Relaxed structures: amorphous Hf75Nb25 oxide

A learned potential made each cell by melting and quenching, and DFT then relaxed it at 0 K.

A cell of the glass, with its volume free (Hf24Nb8O68), relaxed in r2SCAN+rVV10:
100
Lattice="10.6676 0 0 0 10.6676 0 0 0 10.6676" pbc="T T T"
O 0.883 9.636 0.022
O 3.974 2.928 0.086
O 10.038 7.555 0.126
Hf 1.973 1.954 0.204
Hf 10.452 4.753 0.321
Nb 6.951 4.487 0.358
O 4.753 8.634 0.363
Nb 3.314 4.762 0.686
Hf 5.149 1.548 1.019
O 1.476 5.793 1.069
O 9.61 3.135 1.193
O 8.191 9.278 1.212
O 3.295 0.62 1.441
Hf 8.463 7.237 1.41
O 6.452 3.082 1.528
O 0.827 1.236 1.815
O 2.253 3.305 1.839
O 1.94 8.229 1.84
O 6.972 5.797 1.868
Hf 0.465 9.863 2.034
O 5.811 10.481 1.995
O 4.268 5.154 2.071
O 9.856 5.752 2.089
Hf 3.993 9.238 2.112
O 9.482 0.123 2.761
Hf 0.755 6.704 2.835
O 4.89 7.529 2.814
Hf 9.69 2.114 2.943
Hf 7.55 10.137 2.94
O 10.031 8.256 2.999
O 4.552 2.105 3.126
O 7.419 7.981 3.139
Hf 2.393 1.757 3.181
O 7.559 1.549 3.304
Nb 6.107 6.459 3.618
O 1.743 10.293 3.554
O 2.126 5.601 3.727
Nb 6.152 2.699 3.88
O 6.121 4.504 4.007
O 4.314 9.709 4.022
O 0.692 2.451 4.087
O 8.919 3.486 4.259
O 8.226 5.911 4.27
Hf 8.752 7.802 4.764
O 10.536 6.463 4.883
O 7.767 9.703 4.961
O 4.651 6.221 5.09
O 2.598 1.291 5.192
O 3.326 3.729 5.157
Nb 2.948 5.506 5.312
Hf 2.875 9.816 5.305
O 9.61 0.985 5.353
Nb 9.126 4.783 5.531
O 6.755 7.218 5.526
O 2.21 7.896 5.5
O 5.856 2.194 5.656
Hf 0.649 1.692 6.039
O 9.912 8.845 6.085
O 10.48 3.608 6.473
Hf 3.837 2.244 6.55
O 7.595 4.411 6.579
Hf 8.692 10.45 6.617
O 4.111 0.042 6.694
Hf 0.626 7.459 6.67
O 1.781 5.654 6.873
Nb 5.896 6.029 6.86
O 1.465 10.419 6.873
O 5.044 4.266 7.127
O 9.494 6.379 7.129
O 2.036 2.682 7.42
O 7.795 1.343 7.678
Hf 6.538 2.913 7.681
O 4.493 6.838 7.708
O 10.182 0.706 7.838
Hf 0.896 4.256 8.146
O 4.925 1.866 8.181
O 7.026 6.458 8.269
O 0.343 8.395 8.495
O 8.412 9.19 8.553
Hf 4.295 10.375 8.646
O 5.743 9.003 8.66
Nb 1.036 10.382 8.824
Hf 8.957 7.23 8.962
O 2.729 8.961 8.972
O 9.901 3.711 9.132
O 0.482 6 9.236
O 2.635 0.76 9.32
Hf 9.102 1.856 9.315
O 7.313 3.252 9.524
Hf 5.185 7.259 9.631
O 0.317 1.28 9.921
O 5.545 0.44 10.113
O 1.595 3.795 10.059
O 3.273 6.456 10.189
Hf 1.504 7.607 10.229
Hf 7.135 9.734 10.159
O 5.435 5.199 10.286
O 7.233 7.609 10.397
O 8.56 5.507 10.489
O 8.137 0.761 10.556

A cell of the glass, with its volume free (Hf24Nb8O68), relaxed in r2SCAN+rVV10:
100
Lattice="10.6773 0 0 0 10.6773 0 0 0 10.6773" pbc="T T T"
O 5.891 4.017 0.044
Hf 0.282 4.9 0.043
Nb 1.315 1.734 0.155
O 7.575 7.204 0.194
O 7.909 9.974 0.205
Hf 3.946 3.396 0.715
O 5.417 8.148 0.725
O 1.233 6.482 0.829
Hf 1.521 8.667 0.792
O 2.071 10.643 0.801
Hf 5.899 5.989 0.853
O 1.866 3.78 0.964
O 10.162 8.938 0.964
O 6.227 1.3 1.136
Hf 7.416 2.856 1.339
Nb 7.345 8.859 1.442
O 3.983 5.28 1.502
O 9.955 4.393 1.829
O 0.488 1.595 1.905
O 3.365 1.819 1.938
O 7.315 4.958 2.018
O 3.03 7.833 2.17
O 5.572 3.214 2.547
Hf 2.223 5.918 2.502
O 8.379 7.617 2.507
O 5.985 9.618 2.653
Hf 5.156 1.085 2.786
O 5.591 6.697 2.837
O 1.114 9.512 2.801
O 8.466 10.065 2.915
Nb 2.06 0.507 2.952
O 8.566 2.263 3
Hf 8.958 5.79 3.049
O 0.23 6.704 3.063
Nb 4.603 8.355 3.119
O 3.719 10.252 3.156
Hf 9.981 8.759 3.251
Hf 10.536 2.988 3.388
Hf 5.938 4.758 3.816
O 1.692 2.145 3.926
O 1.471 4.523 3.866
O 6.448 0.986 4.3
O 2.382 6.889 4.439
O 4.234 2.123 4.505
O 9.705 4.556 4.538
O 7.513 5.811 4.511
Hf 8.414 0.646 4.553
O 4.112 4.932 4.582
O 9.578 7.371 4.854
O 4.711 8.046 4.927
O 10.098 1.708 5.002
O 9.987 9.886 5.016
O 1.827 10.602 4.959
Hf 0.611 6.159 5.137
Hf 2.786 3.351 5.21
O 6.71 3.704 5.424
Hf 5.7 2.037 5.929
Hf 3.727 6.554 5.94
O 7.684 9.471 6.102
Nb 0.698 0.568 6.226
Hf 8.317 4.908 6.21
O 2.129 5.12 6.423
O 7.587 1.335 6.512
O 1.312 2.562 6.501
Hf 9.464 8.434 6.592
O 0.794 7.752 6.673
O 5.134 0.242 6.781
O 10.222 5.489 6.769
O 3.955 2.782 6.961
O 5.041 5.391 6.977
O 8.047 6.759 7.016
O 9.415 3.237 7.341
Nb 6.733 10.151 7.549
O 10.24 10.239 7.456
O 2.129 0.36 7.584
Hf 0.612 4.062 7.679
O 3.6 7.628 7.673
O 7.378 4.603 8.176
Hf 3.781 1.077 8.253
O 5.944 2.467 8.295
O 6.562 8.454 8.362
Hf 8.023 2.395 8.463
Nb 5.267 4.373 8.491
Hf 1.719 7.493 8.467
O 7.995 0.288 8.722
O 9.117 8.141 8.675
O 1.141 5.678 8.955
Nb 7.888 6.572 8.975
O 4.801 10.242 9.148
O 5.764 6.241 9.419
Hf 4.766 8.287 9.424
O 3.73 4.337 9.458
O 0.807 8.889 9.525
O 0.576 3.229 9.552
O 9.244 5.57 9.742
Hf 9.656 9.814 9.743
O 0.019 0.836 9.919
O 3.102 1.937 9.975
O 2.959 7.929 10.124
O 8.432 2.689 10.35

A cell of the glass, with its volume free (Hf24Nb8O68), relaxed in r2SCAN+rVV10:
100
Lattice="10.44 0 0 0 10.44 0 0 0 10.44" pbc="T T T"
O 5.43 2.042 0.019
Hf 6.438 5.286 0.012
O 0.564 7.583 0.073
O 0.761 0.549 0.473
O 9.042 9.13 0.454
O 6.516 9.987 0.542
O 0.301 2.988 0.588
O 7.116 7.142 0.742
O 7.672 3.915 0.836
O 10.091 5.246 0.777
O 2.281 5.552 0.802
O 4.12 8.402 0.88
O 2.847 2.917 0.955
O 4.987 4.272 1.108
Hf 9.249 7.082 1.097
O 3.681 0.579 1.327
O 8.561 1.426 1.584
Nb 1.09 4.352 1.735
Nb 4.711 2.454 1.885
Hf 0.135 1.5 2.131
Hf 8.018 9.972 2.058
O 6.161 1.278 2.433
Nb 3.336 9.305 2.381
Hf 7.708 2.956 2.72
O 1.748 8.174 2.753
O 9.317 8.265 2.785
O 9.665 3.438 2.854
O 1.775 0.187 3.125
O 5.84 3.62 3.15
O 8.768 5.983 3.111
O 1.43 2.795 3.195
O 0.893 5.534 3.231
O 9.614 0.192 3.317
O 4.015 7.671 3.411
O 6.978 8.862 3.505
O 3.948 2.066 3.607
O 4.52 9.989 3.688
O 3.533 4.866 3.86
O 6.304 6.462 4.086
Hf 0.435 9.221 4.065
Hf 2.523 6.526 4.207
Nb 8.024 7.355 4.222
O 7.572 1.65 4.389
Hf 5.641 1.095 4.523
Hf 9.874 4.627 4.526
Hf 2.273 1.609 4.624
O 7.807 4.093 4.648
Hf 5.3 4.812 4.755
Hf 5.234 8.344 4.951
O 1.275 7.795 5.292
O 9.246 8.665 5.358
O 0.973 0.202 5.549
O 5.736 2.893 5.701
O 9.728 2.96 5.727
O 1.143 5.337 5.782
O 8.996 6.084 5.761
O 4.163 6.574 5.765
O 6.259 10.097 5.764
O 3.883 1.261 6.044
O 3.682 9.07 5.978
Nb 7.771 2.766 6.142
O 6.979 7.728 6.1
O 1.666 2.575 6.255
O 6.268 5.309 6.61
O 8.444 1.056 6.666
O 3.803 4.167 6.732
Hf 0.204 7.075 6.867
Hf 7.938 9.427 6.898
Hf 0.066 1.312 7.049
Nb 4.457 2.437 7.396
Hf 1.565 4.199 7.451
Nb 7.841 5.984 7.514
O 8.21 3.981 7.621
Hf 4.632 6.046 7.706
Hf 3 9.587 7.673
O 6.26 1.94 7.805
O 8.88 7.634 7.832
O 9.661 10.024 8.008
O 0.068 5.467 8.107
O 1.442 8.158 8.104
O 1.52 0.519 8.318
O 0.198 2.902 8.375
O 4.115 8.071 8.537
O 4.131 0.63 8.645
O 2.724 5.654 8.59
O 6.383 6.827 8.598
O 6.698 9.632 8.564
O 2.95 2.902 8.786
O 5.283 4.336 8.882
O 8.247 5.544 9.439
Nb 6.666 0.998 9.53
O 8.244 1.899 9.518
Hf 0.258 9.456 9.634
Hf 9.296 3.778 9.681
Hf 2.604 7.38 10.005
Hf 5.783 8.309 10.017
O 2.376 9.425 9.994
Hf 2.626 1.127 10.084
Hf 3.595 4.389 10.125
O 4.565 6.336 10.182

A cell of the glass, with its volume free (Hf24Nb8O68), relaxed in r2SCAN+rVV10:
100
Lattice="10.7821 0 0 0 10.7821 0 0 0 10.7821" pbc="T T T"
O 5.454 7.449 0.041
O 8.36 9.622 0.015
O 5.285 10.264 0.458
Hf 7.136 3.595 0.709
O 2.33 10.05 0.665
O 9.151 4.069 1.183
Hf 9.586 10.712 1.286
O 8.5 1.651 1.359
O 3.212 2.521 1.433
O 3.248 5.117 1.401
O 0.205 6.433 1.362
Hf 1.498 8.113 1.54
O 7.005 5.436 1.61
O 5.992 2.391 1.704
Hf 5.025 6.143 1.674
Hf 8.957 6.067 1.794
O 3.602 7.979 1.903
Hf 3.988 9.894 1.864
O 0.227 1.261 2.196
O 0.174 9.527 2.488
O 8.314 7.795 2.556
Hf 9.97 2.989 2.687
O 1.146 4.03 2.727
O 8.238 10.361 2.809
Hf 6.935 1.179 2.866
Nb 3.118 3.646 2.952
O 5.309 10.695 3.163
O 1.641 6.992 3.332
O 4.672 4.615 3.387
O 5.713 6.982 3.373
O 2.612 10.406 3.368
O 9.76 4.958 3.5
Nb 0.875 0.236 3.752
O 8.366 2.459 3.806
Nb 0.761 5.591 4.01
Nb 8.608 8.902 4.046
O 3.18 2.062 4.106
O 9.978 7.292 4.385
O 6.016 1.819 4.605
O 0.354 2.071 4.561
O 6.948 9.166 4.723
O 10 10.411 4.696
Hf 4.417 0.474 4.918
O 2.246 4.343 4.851
Nb 5.442 6.036 4.945
O 6.957 4.802 5.075
O 3.64 6.533 5.195
Hf 7.32 2.962 5.495
O 1.551 0.292 5.71
O 3.826 9.518 5.666
Hf 1.993 2.51 5.887
O 0.797 5.928 5.963
O 0.803 8.623 6.076
O 8.806 8.715 6.213
O 6.108 7.208 6.27
Nb 10.244 7.363 6.252
O 5.832 10.78 6.543
Hf 10.303 0.487 6.565
O 3.712 1.629 6.566
O 8.81 1.988 6.557
O 4.724 4.672 6.645
Hf 2.917 5.604 6.77
O 8.846 6.028 6.832
Hf 6.734 8.953 6.801
Hf 2.403 9.398 6.942
O 0.6 1.987 7.345
O 6.38 2.563 7.353
O 1.889 3.948 7.434
O 2.811 7.516 7.671
O 8.965 10.706 7.99
Hf 4.847 0.914 8.113
O 0.7 10.133 8.174
Hf 8.002 1.713 8.45
O 10.399 7.505 8.375
Hf 5.531 4.14 8.517
O 5.317 8.738 8.498
Nb 8.444 6.309 8.618
O 7.895 8.251 8.613
O 3.229 10.533 8.575
O 6.717 5.77 8.694
Nb 0.48 3.39 8.819
O 10.157 5.011 8.798
O 3.818 5.402 8.88
O 6.592 0.349 9.102
O 9.745 2.44 9.24
O 4.356 2.589 9.19
Hf 9.774 9.292 9.259
Hf 3.975 7.313 9.364
O 7.265 3.279 9.545
Hf 1.655 0.245 9.841
O 1.769 2.221 9.87
O 1.444 4.638 10.111
Hf 0.376 6.413 10.107
Hf 6.473 9.221 10.136
O 10.511 0.208 10.328
O 2.301 7.283 10.448
O 8.997 6.478 10.515
Hf 3.26 3.74 10.63
O 0.16 8.491 10.714
O 5.273 4.463 10.77

A cell of the glass, with its volume free (Hf24Nb8O68), relaxed in r2SCAN+rVV10:
100
Lattice="10.8926 0 0 0 10.8926 0 0 0 10.8926" pbc="T T T"
O 9.086 4.658 0.138
Hf 7.14 3.561 0.176
O 10.762 8.256 0.192
Hf 2.334 3.958 0.272
Hf 3.089 7.07 0.287
Hf 1.301 9.875 0.315
O 2.486 0.58 0.43
O 10.33 10.77 0.424
O 6.231 1.706 0.672
O 8.821 2.205 0.657
Hf 10.278 6.329 0.79
O 1.559 5.806 0.937
O 8.54 7.317 0.924
Nb 6.351 7.127 1.022
Nb 10.289 3.248 1.131
O 3.779 2.859 1.184
Hf 6.239 10.497 1.431
O 4.574 6.809 1.609
O 2.309 8.578 1.595
O 8.289 10.224 1.597
O 1.243 2.765 1.691
O 4.523 0.637 2.047
O 6.454 3.928 2.131
Nb 9.797 0.359 2.263
O 10.221 4.762 2.315
O 0.771 10.7 2.397
Hf 2.558 1.284 2.482
O 5.939 8.903 2.484
Nb 5.587 2.248 2.709
O 9.941 2.183 2.831
O 6.875 6.615 2.825
O 6.875 0.953 3.091
O 10.812 8.136 3.509
Hf 1.846 8.696 3.577
O 3.906 2.331 3.747
O 2.838 10.527 3.827
Hf 6.521 5.011 4.048
O 9.325 10.624 4.008
Hf 9.983 3.797 4.235
O 1.361 1.758 4.305
Hf 6.509 8.296 4.31
O 6.246 3.013 4.447
O 8.401 4.838 4.52
O 2.525 7.186 4.575
O 4.454 4.796 4.841
O 0.475 4.993 5.083
Hf 9.983 8.983 5.106
O 6.813 10.119 5.128
O 9.351 2.331 5.317
O 6.135 6.563 5.341
O 8.267 7.952 5.332
O 4.738 8.638 5.287
Nb 1.939 0.458 5.424
O 1.041 9.649 5.387
Hf 8.016 0.883 5.493
Hf 4.528 2.879 5.679
Hf 4.085 6.613 5.686
O 3.694 0.795 6.04
O 6.04 1.389 6.267
Hf 5.186 10.268 6.455
O 9.413 10.452 6.549
O 2.695 3.114 6.713
Nb 0.197 5.884 6.674
O 10.308 7.763 6.802
O 1.121 0.949 7.188
O 5.453 3.781 7.298
O 9.305 5.523 7.404
Hf 8.027 7.505 7.408
O 8.168 1.416 7.457
O 4.049 6.128 7.537
O 1.517 6.783 7.576
O 6.65 9.099 7.669
O 0.576 4.273 7.782
O 4.006 9.473 7.842
Nb 1.543 2.609 8.022
Hf 6.473 2.278 8.155
Nb 9.729 0.408 8.286
O 6.812 6.301 8.28
O 10.389 2.191 8.65
O 5.306 0.801 8.806
Hf 5.189 5.338 8.906
Hf 0.357 7.957 8.861
Hf 9.736 4.286 9.022
O 9.078 8.184 8.971
O 0.186 10.023 9.007
O 7.903 3.453 9.122
Hf 5.314 9.163 9.239
O 2.721 2.542 9.518
O 8.455 10.79 9.496
O 10.624 6.14 9.675
O 5.483 3.303 9.82
O 2.107 8.4 9.916
O 4.836 7.393 10.005
O 3.494 5.252 10.198
O 0.422 3.669 10.399
Hf 4.34 1.418 10.582
Hf 8.917 9.181 10.764
O 4.816 10.313 10.82
O 6.494 5.552 10.887
O 6.826 8.851 10.868
